Relaxed point defects in MgAl2O4 (Fd-3m)

Each is one defect in a periodic cell, named by the atoms that it adds and removes. Nearby atoms may have rearranged, and its site needn't be the most stable one. Unless it was free, the lattice is the bulk crystal's, which may come from another functional.

O in place of one Al atom (Al23Mg12O49, charge -5), loosely relaxed in r2SCAN:
84
Lattice="-8.0846 -4.0423 4.0423 -4.0423 4.0423 8.0846 -4.0423 8.0846 -4.0423" pbc="T T T"
Al -3.938 6.275 -1.963
O -5.943 6.219 -1.925
O -3.679 4.631 -1.325
O -9.92 4.032 -0.254
Al -8.034 4.044 -0.129
O -6.121 8.017 -0.12
Al -1.926 1.968 0.021
O -6.096 4.207 0.008
O -7.93 5.929 -0.028
Al -6.065 6.126 -0.018
O -3.911 1.894 0.091
O -4.272 6.426 0.063
Mg -7.169 1.03 0.978
Mg -11.068 4.861 1.025
Mg -7.135 9.122 1.06
O -7.867 4.036 1.657
O -10 6.179 1.822
O -3.982 0.103 1.877
O -2.164 1.902 1.908
O -10.195 2.501 1.91
Al -6.056 4.057 1.919
Al -8.154 6.03 1.878
O -6.209 5.951 1.894
Al -4.047 2.037 1.971
O -4.137 3.957 2.039
O -8.221 7.871 1.952
Al -10.048 8.005 2.021
Al -2.072 0.012 2.057
O -5.933 2.133 2.067
O -7.985 -0.201 2.176
O -12.356 4.093 2.221
Mg -5.099 -1.019 3.04
Mg -9.009 3.431 3.105
Mg -5.172 7.116 3.073
O -8.335 5.362 3.537
O -8.115 -2.038 3.939
O -4.151 2.158 3.881
O -5.933 3.946 3.878
O -10.169 7.871 3.854
O -9.853 -0.254 4.019
Al -8.05 -0.015 3.989
Al -6.071 2.045 4.005
Al -4.042 4.06 3.969
O -6.165 0.186 4.101
O -7.975 1.989 4.11
Al -12.196 4.175 4.114
O -10.373 4.112 4.283
O -12.308 5.951 4.251
O -7.93 10.284 4.283
Al -9.503 6.34 4.423
O -5.93 8.341 4.351
Mg -11.142 1.019 4.729
Mg -7.122 5.068 5.017
Mg -11.043 9.106 4.997
O -8.03 6.782 5.371
O -7.952 0.139 5.894
O -6.159 1.944 5.93
O -3.911 4.133 5.882
Al -6.554 7.712 5.868
Al -8.094 2.016 6.009
O -10.289 5.968 6.049
Al -12.179 6.07 6.048
O -10.025 2.085 6.137
Al -10.208 4.031 6.063
O -12.106 4.194 6.079
O -12.217 7.988 6.071
O -8.227 3.91 6.166
O -5.83 6.031 6.187
O -14.106 6.193 6.22
Mg -9.046 -1.008 7.01
Mg -8.976 7.153 7.019
Mg -5.015 3.026 7.076
O -8.194 2.124 7.94
O -12.222 6.231 7.906
Al -10.115 2.002 8.022
O -10.019 3.915 7.958
O -10.222 0.104 8.125
Al -8.103 4.045 8.052
O -12.028 1.909 8.151
O -6.194 4.126 8.197
Al -14.177 6.133 8.188
O -10.174 1.884 9.914
Al -10.09 -0.019 10.05
Al -12.064 2.015 10.112

O in place of one Al atom (Al23Mg12O49, charge -2, atomic moments summing to 0.9 μB), loosely relaxed in r2SCAN:
84
Lattice="-8.0846 -4.0423 4.0423 -4.0423 4.0423 8.0846 -4.0423 8.0846 -4.0423" pbc="T T T"
Al -3.995 6.102 -1.997
Al -6.056 8.102 -1.983
O -5.953 6.241 -1.855
O -9.911 3.965 -0.155
O -5.976 8.008 -0.062
Al -2.016 2.017 -0.017
Al -8.038 4.043 -0.026
Al -6.059 6.081 0.021
O -4.173 6.223 -0.044
O -3.932 1.898 0.103
O -6.123 4.157 0.093
O -7.937 5.91 0.066
Mg -7.104 1 0.999
Mg -11.151 4.927 0.953
Mg -7.109 9.086 1.079
O -3.935 0.109 1.914
O -2.136 1.915 1.909
O -7.93 4.114 1.852
O -6.165 5.946 1.921
O -8.304 7.87 1.863
O -10.142 1.976 1.97
Al -4.041 2.018 2.014
Al -6.056 4.046 1.998
Al -8.095 6.075 2.039
O -5.945 2.125 2.115
O -4.138 3.927 2.121
O -10.069 6.083 2.059
O -8.166 -0.135 2.151
O -12.258 3.99 2.217
Mg -5.029 -1.029 3.057
Mg -9.04 3.104 3.05
Mg -5.089 7.092 3.06
O -8.296 5.878 3.836
O -10.34 7.826 3.795
O -8.194 -1.956 3.916
O -4.147 2.128 3.925
O -5.94 3.922 3.926
O -9.957 -0.135 3.953
Al -8.096 -0.011 4.016
Al -6.062 2.016 4.026
Al -4.031 4.033 4.033
Al -10.079 5.923 3.983
O -6.219 0.11 4.068
Al -12.161 4.039 4.092
O -7.964 1.927 4.153
O -10.267 4.066 4.185
O -12.019 5.919 4.17
O -5.944 8.289 4.22
O -7.854 10.372 4.27
O -9.187 8.513 4.397
Mg -11.113 1.004 5.007
Mg -7.088 5.07 5.026
Mg -11.056 9.152 5.095
Al -6.04 -0.086 5.932
O -7.979 0.091 5.908
O -6.161 1.872 5.945
O -3.921 4.142 5.935
O -10.186 5.935 5.924
O -12.01 4.155 5.996
Al -8.067 1.998 6.056
Al -10.107 4.022 6.07
Al -12.102 6.065 6.063
O -12.19 7.976 6.126
Al -14.116 8.073 6.059
O -9.983 2.104 6.18
O -8.181 3.912 6.179
O -14.017 6.183 6.165
O -5.954 6.166 6.16
O -7.881 8.316 6.25
Mg -9.073 7.076 7.036
Mg -9.06 -1.034 7.071
Mg -5.043 3.005 7.075
O -12.166 6.213 7.941
O -8.173 2.12 7.976
O -9.985 3.919 7.979
Al -10.094 2.005 8.081
Al -8.073 4.035 8.085
Al -14.134 6.046 8.107
O -10.197 0.096 8.182
O -12.005 1.897 8.182
O -6.175 4.146 8.197
O -10.197 1.903 9.981
Al -12.126 2.013 10.096
Al -14.155 4.076 10.052

O in place of one Al atom (Al23Mg12O49, charge -4, atomic moments summing to 0.9 μB), loosely relaxed in r2SCAN:
84
Lattice="-8.0846 -4.0423 4.0423 -4.0423 4.0423 8.0846 -4.0423 8.0846 -4.0423" pbc="T T T"
Al -3.958 6.177 -1.99
O -5.951 6.211 -1.928
O -3.717 4.495 -1.415
O -9.925 3.997 -0.193
Al -8.031 4.044 -0.099
O -6.063 8.022 -0.12
Al -1.959 2.008 0.004
O -6.112 4.169 0.016
O -7.951 5.928 0.015
Al -6.069 6.086 -0.025
O -4.25 6.346 0.016
O -3.92 1.909 0.085
Mg -7.161 1.034 0.981
Mg -11.112 4.927 0.988
Mg -7.137 9.104 1.064
O -7.905 4.072 1.72
O -3.959 0.122 1.887
O -2.139 1.917 1.908
Al -6.064 4.053 1.944
O -6.203 5.949 1.891
O -8.264 7.862 1.911
Al -2.044 0.011 2.034
Al -4.046 2.043 1.978
O -10.119 2.156 1.964
Al -8.137 6.047 1.958
O -10.074 6.137 2.02
O -5.943 2.138 2.092
O -4.144 3.953 2.076
Al -10.066 8.054 2.051
O -8.106 -0.143 2.175
O -12.3 4.025 2.197
Mg -5.063 -0.994 3.046
Mg -9.007 3.311 3.099
Mg -5.138 7.09 3.058
O -8.382 5.481 3.653
O -10.257 7.872 3.838
O -8.118 -1.97 3.944
O -4.152 2.159 3.899
O -5.941 3.965 3.906
O -9.862 -0.185 4.004
Al -8.047 0.009 4.025
Al -6.068 2.056 4.026
Al -4.045 4.064 4.003
Al -10.068 6.081 4.04
O -6.18 0.163 4.113
O -7.96 1.986 4.133
Al -12.218 4.104 4.095
O -10.373 4.105 4.207
O -12.118 5.941 4.177
O -7.882 10.289 4.277
Mg -11.161 0.991 4.814
Mg -11.056 9.102 5.001
Mg -7.128 5.185 5.061
O -7.976 6.966 5.223
O -7.977 0.159 5.896
O -6.154 1.942 5.943
O -3.903 4.143 5.918
Al -8.088 2.037 6.028
Al -10.182 4.038 6.048
O -12.103 4.175 6.01
O -10.289 5.922 5.959
Al -12.156 6.067 6.049
Al -6.156 8.019 6.012
O -10.029 2.113 6.135
O -12.226 7.994 6.089
O -8.219 3.935 6.167
O -5.828 6.1 6.217
O -14.061 6.195 6.167
Mg -9.01 7.089 6.888
Mg -9.04 -0.985 7.033
Mg -5.012 3.022 7.091
O -12.191 6.238 7.902
Al -10.113 2.02 8.039
O -8.202 2.147 7.952
O -10.024 3.931 7.963
O -10.21 0.116 8.148
Al -8.1 4.061 8.056
O -12.014 1.913 8.169
O -6.179 4.146 8.196
Al -14.146 6.088 8.151
O -13.936 4.294 8.319
O -10.187 1.914 9.953
Al -10.084 -0.005 10.073
Al -12.079 2.024 10.115

Mg in place of one O atom (Al24Mg13O47, charge +2), loosely relaxed in r2SCAN:
84
Lattice="-8.0846 -4.0423 4.0423 -4.0423 4.0423 8.0846 -4.0423 8.0846 -4.0423" pbc="T T T"
Al -4 6.08 -1.961
Al -6.058 8.115 -1.971
O -5.894 6.229 -1.884
O -4.1 6.237 -0.095
O -5.889 8.026 -0.096
Al -2.03 2.054 0.015
O -10.034 4.032 -0.014
Al -8.042 4.099 0.046
Al -6.013 6.105 0.033
O -3.898 1.885 0.108
Mg -12.025 4.141 0.094
O -6.133 4.201 0.139
O -7.935 6.008 0.147
Mg -7.059 1.018 1.023
Mg -7.022 9.133 1.031
Mg -10.694 5.458 1.446
O -3.891 0.098 1.896
O -10.2 1.935 1.923
O -2.122 1.91 1.916
O -7.954 4.213 1.945
O -6.117 5.995 1.943
Al -10.087 0.016 2.037
Al -4.028 2.022 2.03
Al -6.029 4.065 2.041
Al -10.097 8.086 2.026
O -8.182 -0.12 2.141
O -5.934 2.141 2.124
O -4.13 3.93 2.142
O -12.136 4.035 2.088
Al -7.98 6.135 2.068
O -8.176 8.035 2.158
Mg -5.024 -1.009 3.021
Mg -9.077 3.061 3.046
Mg -5.005 7.108 3.07
O -9.983 -0.12 3.941
O -9.965 8.036 3.948
O -8.129 -1.973 3.996
Al -8.076 -0.01 4.047
Al -6.087 1.994 3.993
O -4.153 2.124 3.957
O -5.941 3.923 3.959
Al -4.039 4.03 4.047
O -8.169 6.23 3.954
O -6.18 0.069 4.129
O -8.002 1.886 4.123
Al -12.078 4.099 4.082
Al -10.054 6.138 4.148
Al -8.063 8.137 4.061
O -7.975 10.149 4.147
O -10.179 4.214 4.168
O -11.976 6.009 4.186
O -6.167 8.24 4.162
Mg -11.101 1.018 5.063
Mg -7.059 5.07 5.064
Mg -11.092 9.134 5.102
O -7.995 0.067 5.943
O -6.272 1.822 5.852
Al -8.131 1.994 6.037
O -11.985 4.202 5.989
O -10.181 5.995 6.009
O -7.961 8.242 5.957
Al -10.082 4.065 6.095
O -3.941 4.13 6.097
Al -12.091 6.106 6.11
Al -14.093 8.115 6.064
O -10 2.141 6.188
O -8.165 3.923 6.182
O -14.007 6.228 6.228
O -5.925 6.18 6.198
O -12.219 8.026 6.234
Mg -5.244 2.844 6.881
Mg -9.106 -1.007 7.1
Mg -9.053 7.108 7.119
O -8.167 2.125 7.971
O -9.982 3.93 7.994
O -12.217 6.236 8.024
Al -10.095 2.022 8.095
Al -8.076 4.03 8.085
Al -14.083 6.078 8.123
O -10.229 0.1 8.232
O -12.017 1.885 8.226
O -6.026 4.13 8.182
O -10.208 1.91 10.002
Al -12.109 2.054 10.093

Mg in place of one O atom (Al24Mg13O47, charge +4), loosely relaxed in r2SCAN:
84
Lattice="-8.0846 -4.0423 4.0423 -4.0423 4.0423 8.0846 -4.0423 8.0846 -4.0423" pbc="T T T"
Al -4.011 6.041 -2.008
Al -6.081 8.065 -1.976
O -5.901 6.189 -1.911
O -9.926 3.933 -0.095
O -4.082 6.195 -0.135
O -5.878 7.987 -0.104
Al -2.059 2.057 -0.01
Al -8.046 4.069 0.042
Al -5.987 6.065 -0.006
Mg -11.779 4.176 0.135
O -6.131 4.18 0.141
O -3.894 1.911 0.176
O -7.923 5.985 0.164
Mg -7.036 9.089 1.014
Mg -7.05 1.018 1.054
O -3.889 0.129 1.949
O -10.218 1.897 1.886
O -7.936 4.215 1.947
Mg -12.001 5.933 1.892
O -6.022 5.977 1.923
O -1.987 1.931 1.971
Al -5.995 4.042 2.033
Al -7.802 6.076 2.021
Al -4.021 2.033 2.08
O -12.159 3.993 2.074
O -8.266 7.915 2.077
O -8.196 -0.108 2.151
O -5.935 2.145 2.154
O -4.098 3.922 2.181
Mg -9.105 3.057 3.003
Mg -5.028 -1.001 3.08
Mg -4.965 7.126 3.059
O -8.253 6.17 3.837
O -10.002 7.929 3.837
O -9.991 -0.116 3.947
O -11.898 5.99 3.937
O -8.165 -1.957 4.002
Al -8.098 0.027 4.013
Al -6.096 2.05 4
O -4.155 2.147 4
O -5.95 3.948 3.964
Al -8.073 8.117 4.016
Al -12.067 4.025 4.066
Al -4.072 4.073 4.095
O -6.204 8.204 4.106
O -7.992 10.117 4.1
O -6.188 0.105 4.184
O -8.029 1.894 4.173
O -10.166 4.217 4.171
Al -10.04 6.089 4.292
Mg -7.083 5.09 5.039
Mg -11.107 1.015 5.071
Mg -11.081 9.11 5.064
O -6.303 1.939 5.894
O -11.982 4.222 5.938
O -7.997 8.192 5.897
O -7.916 -0.114 5.973
Al -6.047 0.208 6.036
Al -8.156 2.109 6.054
Al -10.096 4.057 6.121
O -3.936 4.175 6.145
O -10.208 5.999 6.051
Al -14.079 8.134 6.103
O -10.005 2.137 6.214
O -8.191 3.985 6.204
Al -12.104 6.089 6.164
O -13.983 6.189 6.157
O -5.954 6.184 6.192
O -12.189 7.979 6.172
Mg -5.259 2.983 6.936
Mg -9.04 7.104 7.151
Mg -9.248 -0.82 7.288
O -8.174 2.128 7.968
O -9.986 3.945 8.01
O -12.203 6.182 8.021
Al -8.085 4.057 8.125
Al -14.071 6.042 8.084
Al -10.121 2.073 8.155
O -6.072 4.172 8.23
O -10.302 0.198 8.325
O -12.038 1.929 8.257
O -10.207 1.953 10.052
Al -12.116 2.065 10.113
Al -14.146 4.043 10.102

Mg in place of one O atom (Al24Mg13O47, charge -2), loosely relaxed in r2SCAN:
84
Lattice="-8.0846 -4.0423 4.0423 -4.0423 4.0423 8.0846 -4.0423 8.0846 -4.0423" pbc="T T T"
Al -6.028 8.09 -1.952
Al -3.964 6.082 -1.935
O -5.83 6.215 -1.891
O -4.044 6.201 -0.052
O -5.877 7.976 -0.076
Al -2.026 2.003 -0.025
O -10.009 4.009 -0.013
Al -7.965 4.074 0.038
O -7.768 5.923 -0.022
Al -5.953 6.071 0.017
O -3.866 1.836 0.119
Mg -12.003 4.121 0.125
O -6.011 4.192 0.093
Mg -6.961 9.146 1.029
Mg -7.001 0.986 1.284
Mg -10.674 5.71 1.442
O -10.186 1.939 1.939
O -2.078 1.881 1.909
O -7.793 4.145 1.885
O -6.106 6.002 1.925
O -8.339 -0.2 2.021
O -3.863 0.069 1.958
Al -3.968 2.029 2.038
O -5.803 2.305 2.01
Al -5.921 4.119 1.99
Al -8.095 6.084 1.991
O -12.143 4.004 2.117
Al -10.037 7.915 2.084
O -4.007 3.975 2.16
O -8.084 8.162 2.245
Mg -9.178 3.296 2.945
Mg -5.022 7.057 3.129
Mg -5.123 -0.996 3.282
O -6.439 0.392 3.382
O -10.103 -0.201 3.784
O -8.198 -2.006 3.926
Al -6.16 2.071 3.892
O -5.875 3.945 3.942
Al -8.133 0.053 3.99
O -8.078 2.147 4.045
O -4.13 2.116 3.951
Al -10.137 6.083 4.024
O -8.117 6.244 4.003
O -9.881 8.157 4.037
Al -3.969 3.998 4.051
Al -8.046 8.109 4.079
Al -12.087 4.073 4.16
O -6.168 8.243 4.168
O -7.928 10.17 4.196
O -10.24 4.145 4.328
O -12.15 5.923 4.357
Mg -7.097 4.99 5.027
Mg -10.841 0.986 5.122
Mg -11.095 9.144 5.16
O -8.739 0.392 5.684
O -6.356 1.72 5.768
Al -8.232 2.072 5.962
O -10.2 6.002 6.017
Al -6.097 8.042 6.027
O -7.956 8.241 5.955
O -3.939 4.054 6.105
O -12.032 4.191 6.114
Al -14.074 8.092 6.099
O -8.183 3.946 6.248
Al -10.135 4.119 6.201
Al -12.107 6.071 6.172
O -5.971 6.062 6.153
O -12.199 7.977 6.248
O -10.113 2.304 6.319
O -14.015 6.217 6.297
Mg -5.226 2.635 6.895
Mg -8.836 -1 6.996
Mg -8.997 7.058 7.101
O -8.172 2.116 7.993
O -9.964 3.975 8.116
O -12.176 6.201 8.081
Al -10.084 2.027 8.154
Al -8.073 3.998 8.154
O -6.019 4.053 8.182
Al -14.06 6.084 8.162
O -10.166 0.07 8.264
O -12.003 1.836 8.26
O -10.215 1.881 10.046
Al -12.148 2.003 10.1

Mg in place of one O atom (Al24Mg13O47, charge -4), loosely relaxed in r2SCAN:
84
Lattice="-8.0846 -4.0423 4.0423 -4.0423 4.0423 8.0846 -4.0423 8.0846 -4.0423" pbc="T T T"
Al -3.859 6.245 -1.969
O -5.708 6.325 -1.96
Al -6.059 8.099 -1.995
O -7.677 5.707 -0.624
O -9.732 3.862 -0.31
Al -7.871 3.945 -0.221
O -4.03 6.271 -0.151
O -5.935 4.035 -0.089
Al -5.961 6.006 -0.093
O -5.974 7.945 -0.106
Al -2.053 1.997 -0.006
O -3.933 1.865 0.086
Mg -11.354 4.424 0.404
Mg -7.133 8.982 1.033
Mg -7.093 1.041 1.077
O -7.782 3.967 1.598
O -5.802 5.821 1.712
Al -8.868 5.883 1.819
O -3.947 0.078 1.941
O -2.165 1.894 1.91
O -9.988 1.977 1.924
Al -5.992 4.044 1.863
Al -4.071 1.976 2.035
O -8.229 -0.143 2.128
Al -10.064 0.082 2.054
O -5.911 2.162 2.093
Mg -11.376 6.146 2.119
O -4.065 3.861 2.165
O -12.217 4.167 2.18
Al -9.829 8.2 2.372
O -8.184 8.908 2.551
Mg -9.048 3.33 2.939
Mg -5.171 7.019 3.023
Mg -5.109 -1.132 3.342
O -10.032 -0.123 3.937
O -6.339 0.25 3.882
O -5.979 3.93 3.915
O -8.234 -1.94 4.012
Al -8.129 0.063 4.047
Al -6.162 2.025 4.008
O -4.177 2.114 3.958
O -8.116 1.991 4.145
Al -4.12 4.016 4.087
Al -12.156 4.057 4.091
Al -9.711 5.836 4.123
O -12.227 5.899 4.067
Al -8.071 8.156 4.218
O -6.161 8.244 4.19
O -9.847 8.622 4.186
O -10.27 4.013 4.321
O -7.683 10.542 4.351
O -8.206 6.458 4.879
Mg -11.165 1.03 5.05
Mg -7.055 4.984 5.135
Mg -11.176 9.321 5.358
O -8.264 0.074 5.937
O -6.357 1.915 5.894
Al -12.154 6.001 5.945
O -12.209 7.819 5.922
O -12.112 4.108 5.978
O -10.321 5.858 5.957
Al -14.089 8.014 6.01
Al -8.193 1.981 6.075
O -3.965 4.11 6.082
O -14.02 6.116 6.095
O -7.832 8.48 6.063
O -8.263 3.892 6.236
Al -10.205 3.996 6.15
O -5.931 6.154 6.219
O -10.097 2.105 6.279
Mg -8.925 6.988 6.768
Mg -5.067 2.642 7.133
Mg -9.363 -0.949 7.177
O -12.15 6.071 7.85
O -8.27 2.116 8.033
O -10.052 3.923 8.042
Al -8.103 4.004 8.123
Al -14.001 6.072 8.052
Al -10.169 2.047 8.168
O -6.156 4.106 8.186
O -10.346 0.156 8.259
O -12.101 1.897 8.255
O -10.256 1.892 10.043
Al -12.151 2.003 10.148

Mg in place of one O atom (Al24Mg13O47, charge +3, atomic moments summing to 0.4 μB), loosely relaxed in r2SCAN:
84
Lattice="-8.0846 -4.0423 4.0423 -4.0423 4.0423 8.0846 -4.0423 8.0846 -4.0423" pbc="T T T"
Al -4.01 6.056 -1.993
Al -6.073 8.089 -1.975
O -5.9 6.206 -1.903
O -9.947 3.939 -0.098
O -4.093 6.208 -0.12
O -5.89 7.998 -0.1
Al -2.049 2.055 0.013
Al -8.057 4.072 0.034
Al -6.008 6.077 0.007
Mg -11.814 4.183 0.142
O -6.137 4.184 0.136
O -7.93 5.986 0.149
O -3.904 1.904 0.151
Mg -7.056 1.019 1.045
Mg -7.037 9.1 1.017
O -3.9 0.115 1.934
O -10.21 1.911 1.898
O -7.942 4.203 1.94
Mg -11.651 5.948 1.904
O -6.077 5.98 1.928
Al -10.102 0.009 2.028
O -2.054 1.922 1.95
Al -6.019 4.053 2.035
Al -7.905 6.081 2.026
Al -4.034 2.026 2.062
O -12.167 4.02 2.089
O -8.215 7.963 2.11
O -8.195 -0.109 2.155
O -5.942 2.145 2.151
O -4.117 3.928 2.173
Mg -9.106 3.069 3.012
Mg -5.04 -1.011 3.072
Mg -4.995 7.119 3.053
O -9.993 -0.112 3.949
O -8.206 6.192 3.885
O -9.972 7.985 3.894
O -8.168 -1.95 4.019
Al -8.098 0.027 4.027
Al -6.098 2.029 4.01
O -4.156 2.145 3.987
O -5.953 3.935 3.97
O -11.942 6 4.004
Al -8.061 8.123 4.032
Al -12.081 4.043 4.074
Al -4.073 4.064 4.086
O -6.186 8.222 4.13
O -7.975 10.136 4.123
O -6.19 0.102 4.166
O -8.028 1.898 4.165
O -10.178 4.213 4.173
Al -10.028 6.105 4.213
Mg -11.114 1.018 5.069
Mg -7.075 5.083 5.058
Mg -11.082 9.122 5.074
O -6.285 1.884 5.899
O -11.987 4.214 5.948
O -7.98 8.212 5.921
O -7.964 -0.058 5.976
Al -6.025 0.112 6.049
O -10.199 5.997 6.009
Al -8.145 2.048 6.06
Al -10.089 4.059 6.105
O -3.943 4.166 6.136
Al -12.097 6.099 6.122
Al -14.081 8.122 6.092
O -10.006 2.132 6.21
O -8.181 3.953 6.199
O -13.986 6.193 6.159
O -5.946 6.185 6.203
O -12.193 7.994 6.178
Mg -5.251 2.941 6.936
Mg -9.054 7.102 7.13
Mg -9.27 -0.885 7.223
O -8.181 2.128 7.976
O -9.991 3.943 8
O -12.196 6.189 8.004
Al -10.122 2.062 8.138
Al -8.085 4.048 8.113
Al -14.064 6.056 8.087
O -12.043 1.921 8.248
O -6.064 4.16 8.219
O -10.291 0.175 8.301
O -10.218 1.94 10.037
Al -12.121 2.062 10.112

Mg in place of one O atom (Al24Mg13O47, charge -1, atomic moments summing to 0.4 μB), loosely relaxed in r2SCAN:
84
Lattice="-8.0846 -4.0423 4.0423 -4.0423 4.0423 8.0846 -4.0423 8.0846 -4.0423" pbc="T T T"
Al -6.032 8.1 -1.952
Al -3.986 6.082 -1.942
O -5.861 6.221 -1.884
O -4.064 6.209 -0.06
O -5.875 7.996 -0.074
Al -2.025 2.028 -0.017
O -10.014 4.009 -0.024
Al -7.976 4.077 0.048
Al -5.977 6.086 0.035
O -3.869 1.85 0.122
Mg -12 4.128 0.123
O -6.038 4.206 0.091
O -7.83 5.955 0.071
Mg -6.991 9.124 1.044
Mg -7.016 1.007 1.224
Mg -10.671 5.668 1.452
O -3.863 0.075 1.947
O -10.208 1.944 1.916
O -2.088 1.888 1.914
O -7.788 4.123 1.9
O -6.102 5.989 1.943
O -8.317 -0.166 2.038
Al -3.977 2.027 2.042
O -5.819 2.277 2.027
Al -5.925 4.104 1.995
O -12.148 4.01 2.109
Al -8.068 6.042 2.067
Al -10.055 7.966 2.067
O -4.021 3.967 2.162
O -8.117 8.048 2.202
Mg -9.171 3.263 2.952
Mg -5.016 7.072 3.12
Mg -5.089 -1.001 3.179
O -6.389 0.346 3.503
O -10.085 -0.165 3.808
O -8.193 -1.989 3.931
Al -6.15 2.06 3.902
Al -8.131 0.062 3.993
O -4.129 2.116 3.961
O -5.879 3.933 3.958
O -8.095 6.235 4.029
O -9.922 8.048 4.006
O -8.071 2.1 4.053
Al -3.98 4.007 4.056
Al -12.076 4.077 4.147
Al -10.056 6.041 4.055
Al -8.058 8.111 4.066
O -6.179 8.25 4.155
O -7.972 10.151 4.152
O -10.223 4.122 4.335
O -12.053 5.955 4.294
Mg -10.902 1.008 5.107
Mg -7.072 4.997 5.052
Mg -11.079 9.123 5.133
O -8.615 0.344 5.737
O -6.33 1.723 5.793
O -7.969 8.25 5.944
Al -8.221 2.059 5.974
O -10.18 5.988 6.021
Al -6.094 8.06 6.031
O -3.938 4.081 6.102
O -12.032 4.205 6.085
Al -12.089 6.086 6.147
Al -14.075 8.1 6.093
O -8.165 3.932 6.245
Al -10.129 4.103 6.198
O -5.962 6.095 6.163
O -12.197 7.995 6.248
O -10.096 2.275 6.305
O -14.008 6.22 6.263
Mg -5.264 2.761 6.861
Mg -8.946 -1.001 7.036
Mg -9.004 7.072 7.107
O -8.162 2.115 7.995
Al -10.082 2.027 8.147
O -9.962 3.966 8.102
Al -8.068 4.006 8.144
Al -14.065 6.082 8.138
O -12.183 6.208 8.06
O -6.022 4.082 8.186
O -10.177 0.075 8.261
O -12.002 1.85 8.255
O -10.21 1.888 10.036
Al -12.141 2.027 10.099

Mg in place of one O atom (Al24Mg13O47, charge -3, atomic moments summing to 0.4 μB), loosely relaxed in r2SCAN:
84
Lattice="-8.0846 -4.0423 4.0423 -4.0423 4.0423 8.0846 -4.0423 8.0846 -4.0423" pbc="T T T"
O -5.745 6.362 -2.097
Al -3.877 6.24 -1.972
O -7.669 5.7 -0.697
Al -5.98 5.993 -0.16
O -10.063 3.976 -0.139
Al -7.988 3.981 -0.126
O -5.963 4.065 -0.067
O -4.112 6.255 -0.13
O -5.976 7.968 -0.133
Al -1.997 2.105 -0.014
O -3.868 1.94 0.094
Mg -7.059 1.116 1.047
Mg -7.172 9.012 1.092
Mg -10.556 5.506 1.457
O -7.736 3.873 1.644
O -6.131 5.896 1.666
O -3.872 0.149 1.928
O -2.078 1.98 1.91
O -10.1 2.061 1.934
Al -5.958 4.02 1.88
Al -3.98 2.051 2.046
O -8.174 -0.057 2.135
Al -10.063 0.112 2.058
Al -1.978 0.111 2.066
O -5.822 2.144 2.106
O -4.066 3.965 2.128
O -12.117 4.111 2.063
Al -8.124 5.95 2.147
Al -10.151 8.021 2.168
O -8.214 8.023 2.415
Mg -9.025 3.374 2.999
Mg -5.287 6.954 3.091
Mg -5.043 -1.092 3.3
O -8.136 -1.93 3.944
O -9.94 -0.054 3.946
O -5.887 3.954 3.904
Al -8.046 0.116 4.041
O -6.221 0.273 4.028
Al -6.044 2.092 4.043
O -4.09 2.155 3.954
O -8.003 2.063 4.109
Al -4.026 4.059 4.069
Al -10.063 5.921 4.117
O -10.019 8.489 4.114
Al -12.172 4.034 4.16
O -6.203 8.272 4.241
O -7.93 10.215 4.196
O -12.17 5.837 4.27
Al -8.148 8.17 4.251
O -10.319 4.01 4.353
Mg -7.128 5.161 4.93
O -8.503 6.531 4.884
Mg -11.074 1.085 5.048
Mg -11.286 9.213 5.477
O -8.091 0.275 5.91
O -6.208 1.949 5.922
Al -8.101 2.122 5.998
O -3.898 4.222 5.99
O -12.169 4.028 6.068
O -10.427 5.836 6.123
Al -12.249 5.932 6.099
O -12.334 7.774 6.086
O -7.859 8.472 6.119
Al -10.203 4.024 6.184
O -8.205 3.99 6.219
O -14.147 6.125 6.214
O -5.921 6.242 6.185
O -9.989 2.155 6.271
Mg -8.974 6.981 6.798
Mg -8.941 -0.994 7.097
Mg -5.829 2.291 7.754
O -8.068 2.218 8.03
O -12.3 6.121 7.953
Al -10.075 2.04 8.135
O -9.986 3.94 8.065
Al -8.098 4.119 8.117
Al -14.13 6.094 8.108
O -10.185 0.128 8.191
O -12.005 1.94 8.201
O -6.043 4.209 8.188
O -10.168 1.936 9.994
Al -10.106 -0.034 10.069
Al -12.098 2.101 10.073
Mg -12.087 0.086 12.014
